Relaxed structures from a DFT study of Fe on Ga's site at the threading screw (c-type) dislocation in GaN (P63mc)

They can include metastable forms and reference structures, such as a clean host or a free molecule. Learned potentials proposed many of the starting structures, and made any amorphous part.

The defect in the dipole's cell (FeGa335N336, net moment 5 μB), relaxed in r2SCAN:
672
Lattice="17.5781 -19.2567 2.5678 20.6375 19.2567 -2.5087 0 0 10.3674" pbc="T T T"
N 15.38 13.301 -1.39
N 16.966 10.536 -1.338
N 23.313 10.563 -1.304
N 24.895 13.328 -1.293
N 20.139 10.553 -1.243
N 18.545 13.314 -1.188
N 21.721 13.324 -1.161
N 23.291 16.093 -0.991
Ga 13.75 8.699 -0.916
Ga 26.521 8.728 -0.889
N 20.114 16.084 -0.947
Ga 15.346 11.453 -0.799
Ga 15.344 5.95 -0.658
Ga 24.921 5.988 -0.677
Ga 16.941 8.704 -0.683
Ga 23.329 8.728 -0.667
Ga 24.925 11.476 -0.733
Ga 20.135 8.718 -0.597
Ga 18.535 11.461 -0.618
Ga 21.731 11.47 -0.597
Ga 16.933 14.21 -0.571
Ga 18.54 5.964 -0.508
Ga 21.732 5.979 -0.511
Ga 20.126 14.213 -0.459
Ga 23.321 14.222 -0.51
N 4.249 3.24 -0.251
Ga 16.952 3.214 -0.326
Ga 20.142 3.226 -0.276
Ga 23.323 3.245 -0.342
Ga 18.515 16.956 -0.239
Ga 21.703 16.964 -0.225
Ga 12.197 0.462 0.02
Ga 15.384 0.467 -0.007
Ga 18.567 0.471 0.006
Ga 21.737 0.484 0.017
Ga 24.878 0.517 -0.004
N 32.808 3.208 0.001
N 7.495 3.23 0.058
N 9.263 0.387 0.234
Ga 2.632 2.288 0.231
Ga 23.384 -2.261 0.387
Ga 5.828 2.286 0.352
Ga 34.457 2.258 0.383
N 28.251 -3.169 0.49
Ga 13.825 -2.283 0.481
N 9.052 5.951 0.502
N 31.228 5.962 0.472
Ga 26.564 -2.236 0.622
Ga 31.253 2.236 0.644
N 29.581 3.204 0.641
N 10.62 8.705 0.696
N 29.656 8.728 0.733
Ga 24.982 -5.015 0.786
N 8.947 -3.147 0.775
N 10.739 3.214 0.808
Ga 32.869 5.013 0.848
N 7.43 -5.926 0.918
Ga 12.243 -5.024 0.907
Ga 10.633 -2.244 0.937
Ga 9.05 2.385 0.872
Ga 7.394 5.032 0.872
N 28.065 5.962 0.928
N 12.221 5.945 0.972
N 13.792 8.698 1.04
Ga 10.649 -7.772 1.139
Ga 26.569 -7.781 1.082
N 31.379 -3.166 1.149
Ga 8.986 7.779 1.15
N 26.486 8.73 1.066
Ga 28.152 -4.998 1.19
N 15.391 11.441 1.154
N 24.9 11.496 1.222
N 5.813 -3.165 1.314
N 26.494 3.175 1.34
Ga 29.712 5.016 1.31
N 15.371 5.921 1.299
N 24.903 5.956 1.278
N 16.964 8.688 1.272
N 23.314 8.721 1.287
N 18.553 11.465 1.336
Ga 29.74 -7.789 1.447
Ga 9.063 -4.985 1.361
N 13.8 3.137 1.438
Ga 10.582 5.024 1.391
N 18.551 5.934 1.447
N 21.729 5.949 1.443
N 20.138 8.708 1.356
N 21.725 11.481 1.356
N 16.976 14.226 1.383
N 23.309 14.252 1.445
Ga 7.477 -7.772 1.496
N 34.517 -3.169 1.52
Ga 29.735 -2.202 1.539
Ga 12.163 7.787 1.537
Ga 28.115 7.8 1.543
N 20.138 14.237 1.494
N 16.971 3.166 1.632
N 23.331 3.184 1.615
Ga 13.756 10.537 1.647
Ga 31.327 -5.035 1.685
N 7.162 -0.372 1.662
N 28.247 0.359 1.723
N 20.153 3.18 1.68
Ga 26.523 10.565 1.714
N 18.547 16.994 1.714
N 21.713 17.002 1.73
Ga 5.876 -5.032 1.783
N 4.163 -0.391 1.805
Ga 28.126 2.295 1.84
Ga 26.529 5.056 1.814
Ga 15.346 7.783 1.84
Ga 24.93 7.81 1.847
Ga 15.37 13.256 1.841
Ga 7.396 -2.253 1.888
N 1.022 -0.409 1.854
N 32.873 -0.374 1.871
N 36.065 -0.411 1.923
N 15.413 0.395 1.949
Ga 13.751 5.028 1.869
Ga 16.951 10.527 1.893
Ga 23.333 10.56 1.926
Ga 24.929 13.318 1.935
N 12.25 0.29 1.976
N 18.588 0.419 1.962
N 21.774 0.426 1.974
N 24.976 0.415 1.96
Ga 18.544 7.791 1.997
Ga 21.738 7.806 2.001
Ga 20.14 10.548 1.988
Ga 18.542 13.288 2.041
N 29.536 -0.282 2.054
Ga 12.229 2.219 2.054
Ga 16.949 5.042 2.098
Ga 23.337 5.061 2.084
Ga 21.733 13.302 2.068
N 18.609 -16.024 2.25
Ga 4.248 -2.28 2.187
Ga 32.901 -2.293 2.154
N 2.619 2.351 2.187
Ga 20.144 5.052 2.163
Ga 23.321 16.057 2.236
N 15.395 -16.032 2.304
N 17.017 -2.337 2.279
N 20.209 -2.325 2.263
N 23.414 -2.32 2.346
Ga 8.805 0.343 2.308
Ga 15.38 2.288 2.318
Ga 24.939 2.315 2.284
N 34.443 2.34 2.343
N 5.805 2.38 2.302
Ga 20.127 16.042 2.281
N 13.836 -2.361 2.433
Ga 18.563 2.301 2.398
Ga 21.751 2.31 2.398
N 17 -13.292 2.501
N 20.212 -13.286 2.509
N 18.614 -5.071 2.484
N 21.814 -5.061 2.535
N 18.608 -10.552 2.606
N 17.008 -7.813 2.632
N 20.215 -7.805 2.618
N 15.418 -5.08 2.583
N 26.648 -2.337 2.601
Ga 2.6 0.461 2.589
Ga 5.716 0.473 2.583
N 31.231 2.421 2.635
N 13.787 -13.296 2.652
N 23.426 -13.289 2.691
N 15.401 -10.555 2.682
N 21.816 -10.546 2.683
N 25.012 -5.048 2.742
Ga 17.005 -0.453 2.7
Ga 20.182 -0.444 2.704
Ga 23.371 -0.43 2.734
Ga 34.479 0.44 2.69
Ga 31.362 0.542 2.691
Ga 37.654 0.452 2.667
Ga 17.014 -16.975 2.801
N 13.811 -7.817 2.793
N 23.416 -7.799 2.756
Ga 13.845 -0.459 2.753
Ga 26.578 -0.425 2.757
N 8.965 2.269 2.828
N 7.423 5.06 2.826
N 32.847 5.075 2.804
N 12.198 -10.541 2.908
N 25.017 -10.549 2.917
N 12.232 -5.092 2.859
N 10.679 -2.422 2.897
N 26.604 -7.796 3.038
Ga 18.616 -3.201 2.978
Ga 21.804 -3.188 3.017
Ga 4.202 3.212 2.975
Ga 15.415 -14.231 3.124
Ga 18.607 -14.222 3.059
Ga 21.794 -14.221 3.146
N 10.609 -7.773 3.097
N 28.203 -5.061 3.149
Ga 15.443 -3.21 3.067
Ga 10.717 -0.535 3.106
N 9.033 7.768 3.108
Ga 17.014 -11.474 3.235
Ga 20.203 -11.467 3.238
Ga 17.027 -5.96 3.203
Ga 20.21 -5.95 3.182
Ga 25.003 -3.165 3.193
Ga 32.873 3.195 3.223
Ga 15.428 -8.723 3.34
Ga 18.614 -8.713 3.252
Ga 21.8 -8.707 3.322
Ga 23.393 -5.941 3.313
N 9.01 -4.992 3.322
Ga 7.378 3.179 3.27
N 29.632 5.032 3.271
Ga 13.826 -11.474 3.385
Ga 23.385 -11.467 3.402
N 29.786 -7.798 3.404
Ga 13.853 -5.976 3.383
Ga 12.302 -3.241 3.363
N 10.628 4.971 3.353
Ga 24.976 -8.71 3.539
N 7.433 -7.756 3.454
N 29.933 -2.483 3.482
N 12.205 7.753 3.495
N 28.068 7.794 3.5
Ga 12.238 -8.708 3.568
Ga 26.559 -5.949 3.609
N 31.417 -5.087 3.634
N 13.791 10.529 3.603
Ga 10.65 -11.471 3.678
Ga 10.655 -5.935 3.725
N 5.845 -4.981 3.741
Ga 28.194 -3.232 3.714
Ga 8.98 5.926 3.726
Ga 31.289 5.942 3.698
N 26.488 10.564 3.67
N 7.429 -2.173 3.847
N 27.955 2.253 3.795
N 13.796 4.986 3.826
N 26.461 5.043 3.769
N 15.377 7.764 3.795
N 24.896 7.803 3.801
N 16.966 10.536 3.846
N 15.38 13.301 3.794
Ga 9.063 -8.697 3.899
Ga 28.151 -8.713 3.87
Ga 29.628 3.21 3.878
Ga 10.573 8.7 3.923
N 20.139 10.553 3.941
N 23.313 10.563 3.88
N 24.895 13.328 3.891
Ga 29.75 -5.968 4.036
Ga 9.079 -3.166 3.979
N 12.242 2.177 3.999
Ga 10.566 3.138 4
N 23.305 5.04 4.037
N 18.553 7.78 3.95
N 21.725 7.796 3.954
Ga 29.702 8.718 3.96
N 18.545 13.314 3.996
N 21.721 13.324 4.023
Ga 7.478 -5.931 4.145
N 32.986 -2.266 4.102
N 4.254 -2.233 4.143
Ga 29.726 -0.703 4.129
N 16.967 5.013 4.052
N 20.139 5.028 4.116
N 24.872 2.284 4.235
Ga 12.154 5.932 4.199
Ga 28.106 5.971 4.157
N 20.114 16.084 4.237
N 23.291 16.093 4.193
N 15.383 2.247 4.272
Ga 13.75 8.699 4.268
Ga 26.521 8.728 4.295
Ga 31.391 -3.306 4.4
N 18.558 2.266 4.352
N 21.726 2.277 4.351
Ga 15.346 11.453 4.385
Ga 5.896 -3.177 4.539
N 2.643 0.501 4.541
N 5.848 0.534 4.516
Ga 15.344 5.95 4.526
Ga 24.921 5.988 4.506
Ga 16.941 8.704 4.501
Ga 23.329 8.728 4.516
Ga 24.925 11.476 4.451
N 31.307 0.409 4.646
N 34.493 0.48 4.643
N 37.671 0.49 4.621
Ga 26.504 3.255 4.567
Ga 20.135 8.718 4.586
Ga 18.535 11.461 4.566
Ga 21.731 11.471 4.587
Ga 16.933 14.21 4.612
Ga 34.522 -3.229 4.746
N 13.776 -0.508 4.709
N 16.977 -0.49 4.655
N 20.158 -0.481 4.658
N 23.314 -0.477 4.686
N 26.4 -0.477 4.717
Ga 13.743 3.2 4.661
Ga 18.54 5.964 4.676
Ga 21.732 5.979 4.672
Ga 20.126 14.213 4.724
Ga 23.321 14.222 4.674
N 17.005 -16.918 4.758
Ga 23.323 3.245 4.842
N 18.601 -3.226 4.934
Ga 7.506 -0.404 4.901
Ga 28.009 0.51 4.927
N 4.249 3.239 4.932
Ga 16.952 3.214 4.858
Ga 20.142 3.226 4.908
Ga 18.515 16.956 4.945
N 18.604 -14.175 5.013
N 15.393 -3.232 5.023
N 21.808 -3.22 4.973
Ga 4.257 -0.45 5.039
Ga 21.703 16.964 4.959
N 15.403 -14.183 5.079
N 21.802 -14.167 5.1
N 20.214 -5.961 5.136
Ga 1.055 -0.461 5.082
Ga 32.891 -0.505 5.083
Ga 36.084 -0.476 5.148
N 10.465 -0.406 5.087
N 17.004 -11.445 5.188
N 20.211 -11.439 5.191
N 18.611 -8.704 5.208
N 17.007 -5.966 5.157
N 25.02 -3.215 5.154
Ga 12.197 0.462 5.204
Ga 15.384 0.467 5.176
Ga 18.567 0.471 5.19
Ga 21.737 0.484 5.201
Ga 24.878 0.517 5.179
N 7.495 3.23 5.242
N 32.808 3.208 5.185
N 13.803 -11.446 5.34
N 15.404 -8.708 5.294
N 21.819 -8.704 5.276
N 13.797 -5.964 5.339
N 23.422 -5.961 5.27
N 12.167 -3.207 5.327
N 23.413 -11.448 5.356
N 9.263 0.387 5.418
Ga 2.632 2.288 5.414
Ga 15.415 -16.063 5.53
Ga 18.601 -16.051 5.478
N 12.199 -8.704 5.525
N 25.019 -8.716 5.496
Ga 17.008 -2.283 5.507
Ga 20.196 -2.278 5.491
Ga 5.828 2.285 5.536
N 10.607 -11.466 5.636
N 26.622 -5.955 5.568
Ga 23.384 -2.262 5.57
Ga 34.457 2.257 5.567
Ga 17.01 -13.305 5.73
Ga 20.195 -13.296 5.739
N 10.591 -5.936 5.684
Ga 18.612 -5.034 5.714
N 28.251 -3.169 5.673
Ga 13.825 -2.283 5.665
N 9.053 5.95 5.686
N 31.228 5.961 5.656
Ga 18.607 -10.548 5.831
N 28.199 -8.726 5.828
Ga 20.208 -7.785 5.842
Ga 15.426 -5.038 5.814
Ga 21.8 -5.027 5.765
Ga 26.564 -2.236 5.806
Ga 31.253 2.236 5.828
N 29.58 3.204 5.825
Ga 13.831 -13.305 5.878
Ga 23.378 -13.302 5.917
Ga 15.422 -10.55 5.912
Ga 21.794 -10.542 5.912
N 9.02 -8.701 5.856
Ga 17.017 -7.791 5.856
N 10.62 8.705 5.88
N 29.656 8.728 5.917
Ga 13.832 -7.793 6.024
Ga 23.392 -7.784 5.986
N 29.792 -5.952 5.993
Ga 24.981 -5.015 5.97
N 8.947 -3.147 5.958
N 10.739 3.214 5.991
Ga 32.868 5.012 6.032
Ga 24.98 -10.552 6.144
Ga 12.237 -10.547 6.135
N 7.43 -5.926 6.101
Ga 12.243 -5.024 6.09
Ga 10.634 -2.244 6.121
Ga 9.05 2.385 6.056
Ga 7.394 5.031 6.056
N 28.065 5.962 6.112
N 12.222 5.945 6.156
N 13.793 8.698 6.223
Ga 10.65 -7.772 6.323
Ga 26.569 -7.781 6.266
N 31.379 -3.166 6.333
Ga 8.986 7.779 6.334
N 26.486 8.73 6.25
N 15.392 11.442 6.338
Ga 28.152 -4.998 6.374
N 24.899 11.496 6.406
Ga 9.063 -4.985 6.545
N 5.813 -3.165 6.498
N 26.494 3.175 6.524
Ga 29.712 5.016 6.493
N 15.371 5.921 6.483
N 24.903 5.956 6.461
N 16.964 8.688 6.455
N 20.138 8.708 6.54
N 23.314 8.721 6.47
N 18.553 11.465 6.519
N 21.725 11.481 6.54
Ga 29.74 -7.789 6.631
N 13.8 3.138 6.622
Ga 10.583 5.024 6.574
N 18.551 5.934 6.631
N 21.729 5.949 6.627
N 16.976 14.227 6.566
N 23.309 14.252 6.629
Ga 7.478 -7.772 6.68
N 34.517 -3.169 6.704
Ga 29.735 -2.202 6.722
Ga 12.163 7.787 6.721
Ga 28.115 7.8 6.726
N 20.138 14.237 6.678
N 7.162 -0.372 6.846
N 16.971 3.166 6.815
N 23.331 3.185 6.799
Ga 13.757 10.537 6.831
Ga 31.327 -5.035 6.869
N 28.247 0.359 6.907
N 20.153 3.18 6.864
Ga 26.523 10.565 6.898
N 18.547 16.994 6.898
N 21.713 17.002 6.913
Ga 5.876 -5.032 6.967
N 1.022 -0.409 7.037
N 4.163 -0.391 6.989
Ga 28.126 2.295 7.024
Ga 26.529 5.056 6.998
Ga 15.346 7.783 7.024
Ga 24.93 7.81 7.03
Ga 15.37 13.256 7.025
Ga 7.396 -2.253 7.071
N 32.873 -0.374 7.055
N 36.065 -0.411 7.106
N 15.413 0.395 7.132
N 18.588 0.419 7.146
N 24.977 0.416 7.143
Ga 13.751 5.028 7.052
Ga 16.951 10.527 7.076
Ga 23.333 10.56 7.109
Ga 24.929 13.318 7.119
N 29.536 -0.282 7.238
N 12.25 0.291 7.159
N 21.774 0.427 7.158
Ga 12.229 2.22 7.238
Ga 18.544 7.791 7.181
Ga 21.738 7.806 7.184
Ga 20.14 10.548 7.171
Ga 18.542 13.288 7.225
Ga 32.901 -2.293 7.337
Ga 16.949 5.042 7.282
Ga 20.144 5.052 7.347
Ga 23.337 5.061 7.268
Ga 21.733 13.302 7.252
N 18.609 -16.024 7.433
Ga 4.248 -2.28 7.371
N 20.209 -2.324 7.447
N 2.619 2.351 7.371
Ga 23.321 16.057 7.42
N 15.395 -16.033 7.488
N 17.016 -2.336 7.462
N 23.415 -2.319 7.529
Ga 8.805 0.343 7.491
Ga 15.38 2.288 7.502
Ga 24.939 2.316 7.468
N 34.443 2.341 7.527
N 5.805 2.38 7.485
Ga 20.127 16.042 7.465
N 13.835 -2.36 7.617
Ga 18.563 2.301 7.582
Ga 21.751 2.31 7.581
N 16.997 -13.296 7.685
N 20.214 -13.289 7.693
N 18.614 -5.07 7.669
N 21.816 -5.057 7.719
N 13.787 -13.296 7.836
N 18.607 -10.57 7.782
N 16.993 -7.806 7.807
N 20.231 -7.796 7.794
N 15.416 -5.077 7.768
N 26.648 -2.337 7.785
Ga 2.6 0.461 7.772
Ga 5.716 0.473 7.767
N 31.231 2.421 7.819
N 23.426 -13.289 7.874
N 15.4 -10.556 7.866
N 21.817 -10.546 7.867
N 23.42 -7.799 7.94
N 25.012 -5.048 7.926
Ga 13.844 -0.458 7.936
Ga 17.005 -0.452 7.884
Ga 20.182 -0.444 7.888
Ga 23.372 -0.429 7.917
Ga 26.578 -0.424 7.941
Ga 34.479 0.44 7.874
Ga 31.362 0.542 7.875
Ga 37.654 0.452 7.851
Ga 17.014 -16.976 7.985
N 13.807 -7.818 7.978
N 12.231 -5.091 8.043
N 8.964 2.27 8.012
N 7.423 5.06 8.009
N 32.847 5.076 7.988
N 12.197 -10.541 8.091
N 25.018 -10.55 8.1
N 10.678 -2.422 8.081
Ga 18.607 -14.222 8.241
N 26.605 -7.796 8.222
Ga 18.616 -3.2 8.162
Ga 21.805 -3.185 8.201
Ga 4.202 3.212 8.159
Ga 15.414 -14.233 8.308
Ga 21.795 -14.222 8.33
N 10.607 -7.773 8.28
N 28.203 -5.061 8.333
Ga 15.443 -3.208 8.251
Ga 10.716 -0.535 8.29
N 9.033 7.768 8.292
Ga 17.012 -11.477 8.419
Ga 20.204 -11.469 8.423
Fe 18.615 -8.713 8.437
Ga 17.026 -5.958 8.387
Ga 20.212 -5.946 8.366
Ga 25.004 -3.164 8.376
Ga 32.873 3.195 8.407
Ga 15.425 -8.724 8.525
Ga 21.803 -8.707 8.507
Ga 23.393 -5.94 8.496
N 9.01 -4.992 8.506
Ga 12.302 -3.241 8.547
Ga 7.378 3.179 8.454
N 10.628 4.972 8.536
N 29.632 5.032 8.454
Ga 13.825 -11.475 8.569
Ga 23.386 -11.468 8.585
N 7.433 -7.756 8.637
N 29.787 -7.798 8.588
Ga 13.853 -5.976 8.566
Ga 24.979 -8.71 8.723
N 29.933 -2.482 8.666
N 12.205 7.753 8.679
N 28.068 7.794 8.683
Ga 12.236 -8.708 8.752
Ga 26.559 -5.949 8.792
N 31.417 -5.087 8.818
N 13.791 10.53 8.787
Ga 10.649 -11.471 8.862
Ga 10.655 -5.935 8.908
N 5.844 -4.981 8.925
Ga 28.194 -3.232 8.897
Ga 8.98 5.926 8.91
Ga 31.289 5.942 8.881
N 26.488 10.564 8.854
N 7.429 -2.172 9.03
N 27.955 2.253 8.979
N 13.796 4.986 9.01
N 26.461 5.043 8.953
N 15.377 7.765 8.979
N 24.896 7.803 8.985
Ga 9.062 -8.697 9.083
Ga 28.152 -8.713 9.054
Ga 29.628 3.21 9.062
N 18.553 7.78 9.134
N 21.725 7.796 9.138
Ga 10.573 8.7 9.107
Ga 29.702 8.718 9.144
Ga 29.75 -5.968 9.219
Ga 9.079 -3.166 9.163
N 12.242 2.177 9.183
Ga 10.566 3.138 9.184
N 16.967 5.013 9.236
N 23.305 5.04 9.221
Ga 7.478 -5.931 9.328
N 32.986 -2.266 9.286
N 4.254 -2.233 9.326
Ga 29.727 -0.703 9.312
N 20.139 5.028 9.3
Ga 28.106 5.971 9.341
N 24.872 2.284 9.419
Ga 12.154 5.932 9.383
N 15.383 2.247 9.455
N 18.558 2.266 9.536
N 21.726 2.277 9.535
Ga 31.392 -3.306 9.584
Ga 5.895 -3.176 9.723
N 2.643 0.501 9.725
N 5.848 0.535 9.7
N 16.977 -0.49 9.839
N 20.158 -0.481 9.842
N 31.307 0.409 9.83
N 34.493 0.481 9.827
N 37.671 0.491 9.805
Ga 13.743 3.2 9.845
Ga 26.504 3.255 9.751
N 17.005 -16.918 9.942
Ga 34.522 -3.229 9.93
N 13.776 -0.508 9.893
N 23.314 -0.477 9.87
N 26.401 -0.477 9.901
N 18.601 -3.226 10.117
Ga 7.506 -0.404 10.085
Ga 28.009 0.511 10.111
N 18.604 -14.175 10.196
N 15.393 -3.231 10.207
N 21.808 -3.22 10.157
Ga 4.257 -0.449 10.222
N 15.403 -14.183 10.263
N 21.802 -14.167 10.284
N 17.005 -5.966 10.341
N 20.215 -5.961 10.32
N 25.02 -3.214 10.337
Ga 1.055 -0.461 10.266
Ga 32.891 -0.505 10.266
Ga 36.084 -0.475 10.332
N 10.464 -0.406 10.27
N 17.005 -11.445 10.373
N 20.21 -11.439 10.376
N 18.61 -8.702 10.405
N 13.803 -11.446 10.524
N 23.412 -11.448 10.54
N 15.404 -8.706 10.478
N 21.818 -8.703 10.461
N 13.796 -5.964 10.522
N 23.423 -5.961 10.453
N 12.167 -3.206 10.511
Ga 15.415 -16.063 10.714
Ga 18.601 -16.051 10.661
N 12.198 -8.704 10.709
N 25.019 -8.716 10.68
Ga 17.008 -2.283 10.691
Ga 20.196 -2.278 10.675
N 10.607 -11.466 10.819
N 26.622 -5.955 10.752
Ga 17.011 -13.305 10.914
Ga 20.194 -13.297 10.922
N 10.591 -5.936 10.868
Ga 18.612 -5.035 10.898
Ga 21.801 -5.026 10.948
Ga 18.607 -10.548 11.019
N 9.02 -8.701 11.039
N 28.2 -8.726 11.012
Ga 17.015 -7.79 11.045
Ga 20.208 -7.785 11.031
Ga 15.425 -5.038 10.997
Ga 13.831 -13.304 11.062
Ga 23.378 -13.301 11.1
Ga 15.423 -10.549 11.095
Ga 21.794 -10.542 11.096
Ga 13.831 -7.792 11.207
Ga 23.393 -7.784 11.168
N 29.793 -5.952 11.176
Ga 24.98 -10.552 11.328
Ga 12.237 -10.547 11.319
